Relaxed crystal structures

Li2NiSn (F-43m), relaxed in r2SCAN+rVV10:
{"group": "F-43m", "cell": {"a": 6.104}, "sites": [["Sn", "4a", 0, 0, 0], ["Li", "4b", 0.5, 0.5, 0.5], ["Ni", "4c", 0.25, 0.25, 0.25], ["Li", "4d", 0.75, 0.75, 0.75]]}

LiRhZnSn (F-43m), relaxed in r2SCAN:
{"group": "F-43m", "cell": {"a": 6.233}, "sites": [["Sn", "4a", 0, 0, 0], ["Zn", "4b", 0.5, 0.5, 0.5], ["Rh", "4c", 0.25, 0.25, 0.25], ["Li", "4d", 0.75, 0.75, 0.75]]}

LiRuGaSn (F-43m), relaxed in r2SCAN+rVV10:
{"group": "F-43m", "cell": {"a": 6.247}, "sites": [["Sn", "4a", 0, 0, 0], ["Ga", "4b", 0.5, 0.5, 0.5], ["Ru", "4c", 0.25, 0.25, 0.25], ["Li", "4d", 0.75, 0.75, 0.75]]}

LiPdCuSn (F-43m), relaxed in r2SCAN+rVV10:
{"group": "F-43m", "cell": {"a": 6.208}, "sites": [["Sn", "4a", 0, 0, 0], ["Li", "4b", 0.5, 0.5, 0.5], ["Pd", "4c", 0.25, 0.25, 0.25], ["Cu", "4d", 0.75, 0.75, 0.75]]}

ZrTiSn4 (F222), relaxed in r2SCAN+rVV10:
{"group": "F222", "cell": {"a": 9.479, "b": 5.598, "c": 9.785}, "sites": [["Ti", "4a", 0, 0, 0], ["Zr", "4c", 0.25, 0.25, 0.25], ["Sn", "8e", 0.3289, 0, 0], ["Sn", "8j", 0.5785, 0.25, 0.25]]}

Li4Pd2SnGe (R3m), relaxed in r2SCAN+rVV10:
{"group": "R3m", "cell": {"a": 4.351, "c": 21.386}, "sites": [["Sn", "3a", 0, 0, 0], ["Pd", "3a", 0, 0, 0.1285], ["Li", "3a", 0, 0, 0.25], ["Li", "3a", 0, 0, 0.3816], ["Ge", "3a", 0, 0, 0.5002], ["Pd", "3a", 0, 0, 0.6196], ["Li", "3a", 0, 0, 0.7499], ["Li", "3a", 0, 0, 0.8702]]}

LiRhCdSn (F-43m), relaxed in r2SCAN:
{"group": "F-43m", "cell": {"a": 6.441}, "sites": [["Sn", "4a", 0, 0, 0], ["Cd", "4b", 0.5, 0.5, 0.5], ["Rh", "4c", 0.25, 0.25, 0.25], ["Li", "4d", 0.75, 0.75, 0.75]]}

LiRhCdSn (R-3m), relaxed in r2SCAN+rVV10:
{"group": "R-3m", "cell": {"a": 4.545, "c": 22.265}, "sites": [["Rh", "3a", 0, 0, 0], ["Rh", "3b", 0, 0, 0.5], ["Cd", "6c", 0, 0, 0.1274], ["Li", "6c", 0, 0, 0.2483], ["Sn", "6c", 0, 0, 0.3774]]}

LiRhCdSn (P63mc), relaxed in r2SCAN+rVV10:
{"group": "P6_3mc", "cell": {"a": 4.411, "c": 8.315}, "sites": [["Li", "2a", 0, 0, 0], ["Rh", "2b", "1/3", "2/3", 0.0059], ["Sn", "2b", "1/3", "2/3", 0.6723], ["Cd", "2b", "2/3", "1/3", 0.8366]]}
